Relaxed structures: Pt(111) on KCl(110) (rock salt structure)

The metal film is strained to fit the substrate, and the learned potential PET-MAD placed it. DFT then relaxed the substrate's upper half and the film's two nearest planes, with the rest of the film rigid.

The interface (16 Cl, 16 K and 64 Pt atoms), relaxed in r2SCAN+rVV10:
96
Lattice="4.4089 6.2352 0 -13.2268 6.2352 0 0 0 27.265" pbc="T T F"
K -2.206 3.114 5.544
K 2.203 3.114 5.544
Cl -11.02 6.231 5.5
Cl -6.611 6.231 5.5
Cl -2.202 6.231 5.5
Cl 2.207 6.231 5.5
K -6.615 9.35 5.544
K -2.206 9.35 5.544
K 0 0 7.645
Cl -4.409 3.118 7.645
Cl 0 3.118 7.645
K -8.818 6.235 7.645
K -4.409 6.235 7.645
K 0 6.235 7.645
Cl -8.818 9.353 7.645
Cl -4.409 9.353 7.645
Cl -11.016 6.25 9.901
Cl -6.63 6.235 9.928
Cl -2.191 6.239 9.931
Cl 2.226 6.267 9.909
K -10.963 9.379 9.914
K -2.17 3.134 9.956
K -6.645 9.361 9.953
K -2.226 9.353 9.976
Cl -4.384 3.119 12.034
K -13.205 6.229 12.037
K -4.404 6.184 12.054
K -8.845 6.332 12.055
K 0.036 6.293 12.064
Cl -8.829 9.418 12.118
Cl 0.433 3.17 12.435
Cl -4.668 9.323 12.414
Pt 0.853 3.284 14.886
Pt -4.868 9.147 14.89
Pt -3.785 4.475 15.029
Pt 1.731 6.033 15.03
Pt -5.738 6.406 15.047
Pt -2.938 7.187 15.037
Pt -10.413 7.569 15.045
Pt -0.219 7.974 15.029
Pt -7.652 8.358 15.032
Pt -9.569 10.295 14.993
Pt -6.823 11.117 15.04
Pt 0.046 0.557 15.096
Pt -1.898 2.489 15.055
Pt -6.527 3.699 15.053
Pt -1.068 5.237 15.053
Pt -8.458 5.647 15.094
Pt 2.011 4.391 17.209
Pt -4.571 7.565 17.227
Pt -6.485 9.494 17.234
Pt -1.56 0.904 17.288
Pt 1.211 1.721 17.254
Pt -3.479 2.867 17.279
Pt -0.71 3.638 17.253
Pt -8.179 4.006 17.258
Pt -5.401 4.82 17.279
Pt -2.654 5.591 17.279
Pt -10.097 5.991 17.281
Pt 0.108 6.369 17.259
Pt -7.322 6.771 17.286
Pt -1.814 8.322 17.275
Pt -9.253 8.712 17.266
Pt -8.45 11.411 17.276
Pt -0.382 2.05 19.456
Pt -5.067 3.219 19.456
Pt -2.311 3.998 19.456
Pt 0.445 4.778 19.456
Pt -6.995 5.167 19.456
Pt 3.2 5.557 19.456
Pt -4.24 5.947 19.456
Pt -11.68 6.337 19.456
Pt -1.484 6.726 19.456
Pt -8.924 7.116 19.456
Pt 1.271 7.506 19.456
Pt -6.169 7.895 19.456
Pt -3.413 8.675 19.456
Pt -10.853 9.064 19.456
Pt -8.098 9.844 19.456
Pt -5.342 10.623 19.456
Pt -0.015 0.491 21.722
Pt -1.944 2.44 21.722
Pt 0.812 3.219 21.722
Pt -6.628 3.609 21.722
Pt -3.872 4.388 21.722
Pt -1.117 5.167 21.722
Pt -8.557 5.557 21.722
Pt 1.639 5.947 21.722
Pt -5.801 6.337 21.722
Pt -3.046 7.116 21.722
Pt -10.486 7.506 21.722
Pt -0.29 7.895 21.722
Pt -7.73 8.285 21.722
Pt -4.975 9.064 21.722
Pt -9.659 10.234 21.722
Pt -6.904 11.013 21.722

The substrate's slab alone (16 Cl and 16 K atoms), relaxed in r2SCAN+rVV10:
32
Lattice="4.4089 6.2352 0 -13.2268 6.2352 0 0 0 27.265" pbc="T T F"
K -2.206 3.114 5.544
K 2.203 3.114 5.544
Cl -11.02 6.231 5.5
Cl -6.611 6.231 5.5
Cl -2.202 6.231 5.5
Cl 2.207 6.231 5.5
K -6.615 9.35 5.544
K -2.206 9.35 5.544
K 0 0 7.645
Cl -4.409 3.118 7.645
Cl 0 3.118 7.645
K -8.818 6.235 7.645
K -4.409 6.235 7.645
K 0 6.235 7.645
Cl -8.818 9.353 7.645
Cl -4.409 9.353 7.645
K -6.609 3.12 9.918
K -2.246 3.118 9.886
K 2.198 3.12 9.94
Cl -11.023 6.24 9.911
Cl -6.61 6.237 9.909
Cl -2.205 6.236 9.909
Cl 2.201 6.239 9.91
K -6.605 9.357 9.93
K 0 0.018 12.004
Cl -4.41 3.118 12.039
Cl -0.009 3.118 12.036
K -8.818 6.232 11.998
K -4.412 6.248 11.998
K 0.001 6.221 12.001
Cl -8.806 9.357 12.029
Cl -4.378 9.36 11.997

The substrate's slab alone (16 Cl and 16 K atoms), relaxed in r2SCAN+rVV10:
32
Lattice="4.4089 6.2352 0 -13.2268 6.2352 0 0 0 27.265" pbc="T T F"
K -2.206 3.114 5.544
K 2.203 3.114 5.544
Cl -11.02 6.231 5.5
Cl -6.611 6.231 5.5
Cl -2.202 6.231 5.5
Cl 2.207 6.231 5.5
K -6.615 9.35 5.544
K -2.206 9.35 5.544
K 0 0 7.645
Cl -4.409 3.118 7.645
Cl 0 3.118 7.645
K -8.818 6.235 7.645
K -4.409 6.235 7.645
K 0 6.235 7.645
Cl -8.818 9.353 7.645
Cl -4.409 9.353 7.645
K -6.613 3.118 9.85
K -2.204 3.118 9.85
K 2.204 3.118 9.85
Cl -11.022 6.235 9.85
Cl -6.613 6.235 9.85
Cl -2.204 6.235 9.85
Cl 2.204 6.235 9.85
K -6.613 9.353 9.85
K 0.001 0 11.95
K -8.817 6.235 11.95
K -4.408 6.235 11.95
K 0.001 6.235 11.95
Cl -4.411 3.113 11.988
Cl -0.002 3.113 11.988
Cl -8.82 9.348 11.988
Cl -4.411 9.348 11.988

The strained film alone (64 Pt atoms), relaxed in r2SCAN+rVV10:
64
Lattice="4.4089 6.2352 0 -13.2268 6.2352 0 0 0 27.265" pbc="T T F"
Pt 0.108 0.654 14.338
Pt -1.821 2.603 14.338
Pt 0.935 3.382 14.338
Pt -6.505 3.772 14.338
Pt -3.75 4.551 14.338
Pt -0.994 5.331 14.338
Pt -8.434 5.721 14.338
Pt 1.761 6.11 14.338
Pt -5.679 6.5 14.338
Pt -2.923 7.279 14.338
Pt -10.363 7.669 14.338
Pt -0.167 8.059 14.338
Pt -7.608 8.448 14.338
Pt -4.852 9.228 14.338
Pt -9.536 10.397 14.338
Pt -6.781 11.176 14.338
Pt -1.495 0.998 16.566
Pt -3.424 2.946 16.566
Pt -0.669 3.726 16.566
Pt -8.109 4.116 16.566
Pt 2.087 4.505 16.566
Pt -5.353 4.895 16.566
Pt -2.597 5.674 16.566
Pt -10.038 6.064 16.566
Pt 0.158 6.454 16.566
Pt -7.282 6.843 16.566
Pt -4.526 7.623 16.566
Pt -11.966 8.012 16.566
Pt -1.771 8.402 16.566
Pt -9.211 8.792 16.566
Pt -6.455 9.571 16.566
Pt -8.384 11.52 16.566
Pt -0.325 2.133 18.756
Pt -5.009 3.302 18.756
Pt -2.254 4.082 18.756
Pt 0.502 4.861 18.756
Pt -6.938 5.251 18.756
Pt 3.257 5.641 18.756
Pt -4.183 6.03 18.756
Pt -11.623 6.42 18.756
Pt -1.427 6.81 18.756
Pt -8.867 7.199 18.756
Pt 1.328 7.589 18.756
Pt -6.112 7.979 18.756
Pt -3.356 8.758 18.756
Pt -10.796 9.148 18.756
Pt -8.041 9.927 18.756
Pt -5.285 10.707 18.756
Pt 0.042 0.574 21.022
Pt -1.886 2.523 21.022
Pt 0.869 3.302 21.022
Pt -6.571 3.692 21.022
Pt -3.815 4.471 21.022
Pt -1.06 5.251 21.022
Pt -8.5 5.641 21.022
Pt 1.696 6.03 21.022
Pt -5.744 6.42 21.022
Pt -2.989 7.199 21.022
Pt -10.429 7.589 21.022
Pt -0.233 7.979 21.022
Pt -7.673 8.368 21.022
Pt -4.918 9.148 21.022
Pt -9.602 10.317 21.022
Pt -6.846 11.096 21.022
